Relaxed surfaces of OTmGe (P-3m1)

Miller indices refer to the conventional cell with roughly a = 3.8 Å, c = 41.1 Å. A slab's termination, or an adsorbate's site, needn't be the most stable one. Unless it was free, the lattice is the bulk crystal's, which may come from another functional.

A (0001) slab (10 Ge, 10 O and 10 Tm atoms), relaxed in r2SCAN:
30
Lattice="3.7727 0 0 -1.8864 3.2673 0 0 0 54.6321" pbc="T T F"
O 0 2.178 7.695
Tm 1.886 1.089 8.214
Ge 0 0 10.351
Ge 1.886 1.089 11.461
Tm 0 2.178 13.636
O 0 0 14.173
O 0 2.178 15.84
Tm 0 0 16.376
Ge 1.886 1.089 18.556
Ge 0 2.178 19.667
Tm 1.886 1.089 21.832
O 0 0 22.354
O 1.886 1.089 24.044
Tm 0 0 24.572
Ge 0 2.178 26.763
Ge 1.886 1.089 27.869
Tm 0 0 30.06
O 0 2.178 30.588
O 0 0 32.279
Tm 0 2.178 32.8
Ge 1.886 1.089 34.965
Ge 0 2.178 36.077
Tm 0 0 38.256
O 1.886 1.089 38.792
O 0 0 40.459
Tm 1.886 1.089 40.996
Ge 0 2.178 43.171
Ge 0 0 44.281
Tm 0 2.178 46.418
O 1.886 1.089 46.938

A (10-10) slab (40 Ge, 40 O and 40 Tm atoms), relaxed in r2SCAN with the first 88 atoms held:
120
Lattice="3.7727 0 0 0 41.0447 0 0 0 32.7255" pbc="T T F"
Tm 1.886 1.373 12.006
Ge 1.886 4.65 12.006
Ge 1.886 11.754 12.006
Tm 1.886 15.033 12.006
O 1.886 17.246 12.006
Ge 1.886 21.076 12.006
O 1.886 32.009 12.006
Tm 1.886 34.213 12.006
O 1.886 40.188 12.006
Ge 0 3.539 13.095
O 0 7.368 13.095
Tm 0 9.572 13.095
O 0 15.556 13.095
Tm 0 17.775 13.095
Tm 0 23.269 13.095
O 0 25.489 13.095
Tm 0 31.473 13.095
O 0 33.677 13.095
Ge 0 37.505 13.095
O 1.886 0.856 14.185
Tm 1.886 6.832 14.185
O 1.886 9.036 14.185
Ge 1.886 12.865 14.185
Ge 1.886 19.969 14.185
O 1.886 23.798 14.185
Tm 1.886 26.012 14.185
Ge 1.886 29.291 14.185
Ge 1.886 36.394 14.185
Tm 1.886 39.672 14.185
Tm 0 1.373 15.274
Ge 0 4.65 15.274
Ge 0 11.754 15.274
Tm 0 15.033 15.274
O 0 17.246 15.274
Ge 0 21.076 15.274
Ge 0 28.18 15.274
O 0 32.009 15.274
Tm 0 34.213 15.274
O 0 40.188 15.274
Ge 1.886 3.539 16.363
O 1.886 7.368 16.363
Tm 1.886 9.572 16.363
O 1.886 15.556 16.363
Tm 1.886 17.775 16.363
Tm 1.886 23.269 16.363
O 1.886 25.489 16.363
Tm 1.886 31.473 16.363
O 1.886 33.677 16.363
Ge 1.886 37.505 16.363
O 0 0.856 17.452
Tm 0 6.832 17.452
O 0 9.036 17.452
Ge 0 12.865 17.452
Ge 0 19.969 17.452
O 0 23.798 17.452
Tm 0 26.012 17.452
Ge 0 29.291 17.452
Ge 0 36.394 17.452
Tm 0 39.672 17.452
Tm 1.886 1.373 18.541
Ge 1.886 4.65 18.541
Ge 1.886 11.754 18.541
Tm 1.886 15.033 18.541
O 1.886 17.246 18.541
Ge 1.886 21.076 18.541
Ge 1.886 28.18 18.541
O 1.886 32.009 18.541
Tm 1.886 34.213 18.541
O 1.886 40.188 18.541
Ge 0 3.539 19.63
O 0 7.368 19.63
Tm 0 9.572 19.63
O 0 15.556 19.63
Tm 0 17.775 19.63
Tm 0 23.269 19.63
O 0 25.489 19.63
Tm 0 31.473 19.63
O 0 33.677 19.63
Ge 0 37.505 19.63
O 1.886 0.856 20.719
Tm 1.886 6.832 20.719
O 1.886 9.036 20.719
Ge 1.886 19.969 20.719
O 1.886 23.798 20.719
Tm 1.886 26.012 20.719
Ge 1.886 29.291 20.719
Ge 1.886 36.394 20.719
Tm 1.886 39.672 20.719
Ge 1.886 12.913 7.694
Ge 0 11.552 8.441
Tm 0 15.043 8.903
O 0 17.171 8.947
Ge 1.886 37.584 9.84
O 1.886 15.514 9.906
Tm 1.886 17.759 9.859
O 1.886 7.486 10.022
Tm 1.886 9.598 9.999
Ge 0 36.316 10.726
Ge 0 12.751 10.765
Tm 0 6.879 10.941
Ge 0 20.062 10.862
O 0 9.118 10.99
Tm 0 39.728 11.043
O 0 0.81 11.09
O 0 40.235 21.636
Tm 0 1.317 21.682
O 0 31.927 21.735
Tm 0 34.165 21.785
Ge 0 20.983 21.863
Ge 0 4.729 22
Ge 0 28.293 21.961
Tm 1.886 31.446 22.726
O 1.886 33.559 22.703
O 1.886 25.531 22.82
Ge 1.886 3.461 22.886
Tm 1.886 23.285 22.866
O 0 23.874 23.778
Tm 0 26.001 23.822
Ge 0 29.493 24.285
Ge 1.886 28.132 25.031
